Relaxed structures: In0.125Al0.1875Ga0.6875As0.5Sb0.5/InAs on InAs(001)

Each layer is strained to the substrate's lattice, and an alloy is one quasirandom cell.

Bulk In0.125Al0.1875Ga0.6875As0.5Sb0.5, strained in its (001) plane (3 Al, 8 As, 11 Ga, 2 In and 8 Sb atoms), relaxed in r2SCAN+rVV10:
32
Lattice="8.6069 0 0 0 8.6069 0 0 0 11.5806" pbc="T T T"
Al 0.034 0.019 0.521
Ga 0.118 4.29 0.64
Ga 4.287 0.146 0.651
Ga 4.178 4.185 0.734
Sb 6.494 0.032 2.114
As 2.129 4.255 2.111
Sb 6.465 4.276 2.093
Sb 2.125 0.041 2.15
Ga 2.163 6.321 3.495
Ga 2.059 2.281 3.597
Ga 6.428 6.439 3.592
Al 6.567 2.174 3.708
As 0.05 2.283 5.031
Sb 0.024 6.341 5.036
Sb 4.251 2.174 5.097
Sb 4.26 6.416 5.122
In 0.12 0.112 6.5
Ga 4.149 0.009 6.606
Ga 0.022 4.194 6.593
Ga 4.277 4.271 6.688
As 6.481 4.165 7.936
Sb 6.381 0.102 8.01
As 2.123 4.276 8.018
As 2.195 0.022 8.109
Ga 2.163 2.18 9.433
In 6.557 6.32 9.425
Ga 2.081 6.427 9.357
Al 6.452 2.275 9.518
As 0.032 2.191 10.8
As 4.277 2.21 10.819
As 0.137 6.425 10.876
Sb 4.202 6.43 10.911

A superlattice of the two layers (5 Al, 34 As, 17 Ga, 26 In and 14 Sb atoms), relaxed in r2SCAN:
96
Lattice="8.6069 0 0 0 8.6069 0 0 0 35.6339" pbc="T T T"
Al 0.001 8.592 0.61
Ga 4.293 0.029 0.689
Ga 0.062 4.309 0.704
Ga 4.209 4.278 0.692
As 2.143 4.291 2.082
Sb 6.433 4.289 2.146
Sb 6.473 0.01 2.182
Sb 2.126 8.606 2.176
Ga 2.167 6.307 3.533
Ga 2.081 2.287 3.562
Al 6.545 2.172 3.731
Ga 6.426 6.434 3.654
As 0.062 2.288 5.007
Sb 4.24 2.173 5.111
Sb 0.031 6.336 5.067
Sb 4.256 6.412 5.159
In 0.123 0.124 6.499
Ga 4.141 0.011 6.619
Ga 0.033 4.184 6.594
Ga 4.277 4.263 6.7
As 6.488 4.16 7.929
Sb 6.38 0.107 8.01
As 2.127 4.272 8.018
As 2.193 0.023 8.115
Ga 2.168 2.184 9.423
In 6.558 6.315 9.418
Ga 2.085 6.421 9.354
Al 6.456 2.281 9.511
As 0.04 2.196 10.772
As 4.279 2.227 10.805
As 0.142 6.419 10.859
Sb 4.203 6.423 10.912
Al 0.04 0.025 12.053
Ga 4.292 0.162 12.196
Ga 0.131 4.283 12.201
Ga 4.174 4.181 12.333
Sb 6.506 0.05 13.627
Sb 2.124 0.055 13.676
As 2.109 4.243 13.719
Sb 6.496 4.272 13.652
Ga 2.154 6.363 15.039
Ga 6.452 6.465 15.096
Ga 2.031 2.236 15.2
Al 6.606 2.159 15.252
Sb 4.298 2.176 16.594
Sb 0.015 6.444 16.576
Sb 4.288 6.438 16.585
As 0.024 2.174 16.661
In 0.027 0.067 18.248
In 4.281 0.009 18.316
In 0 4.248 18.284
In 4.312 4.302 18.357
As 2.135 0.015 19.828
As 6.475 0.013 19.782
As 2.136 4.297 19.829
As 6.479 4.295 19.837
In 6.458 2.139 21.346
In 2.133 6.459 21.334
In 6.477 6.472 21.322
In 2.151 2.156 21.359
As 4.307 6.46 22.827
As 4.307 2.149 22.861
As 8.605 2.149 22.869
As 8.605 6.461 22.867
In 0.001 0.001 24.386
In 4.305 4.313 24.362
In 8.605 4.305 24.379
In 4.303 8.599 24.369
As 2.156 4.306 25.89
As 6.45 4.306 25.888
As 2.156 8.605 25.893
As 6.451 8.605 25.891
In 2.152 2.151 27.409
In 6.452 2.153 27.403
In 2.152 6.456 27.412
In 6.451 6.455 27.406
As 4.305 2.147 28.924
As 8.602 2.15 28.926
As 4.305 6.457 28.927
As 8.601 6.456 28.921
In 4.312 0 30.448
In 4.301 4.3 30.434
In 8.603 4.307 30.439
In 8.589 8.602 30.446
As 2.152 4.307 31.947
As 2.146 8.6 31.942
As 6.448 4.306 31.953
As 6.45 8.6 31.992
In 2.139 2.146 33.446
In 6.455 2.17 33.483
In 6.433 6.432 33.503
In 2.164 6.456 33.466
As 0.011 2.165 35.006
As 4.278 2.154 34.987
As 0.012 6.432 34.99
As 4.28 6.452 35.038
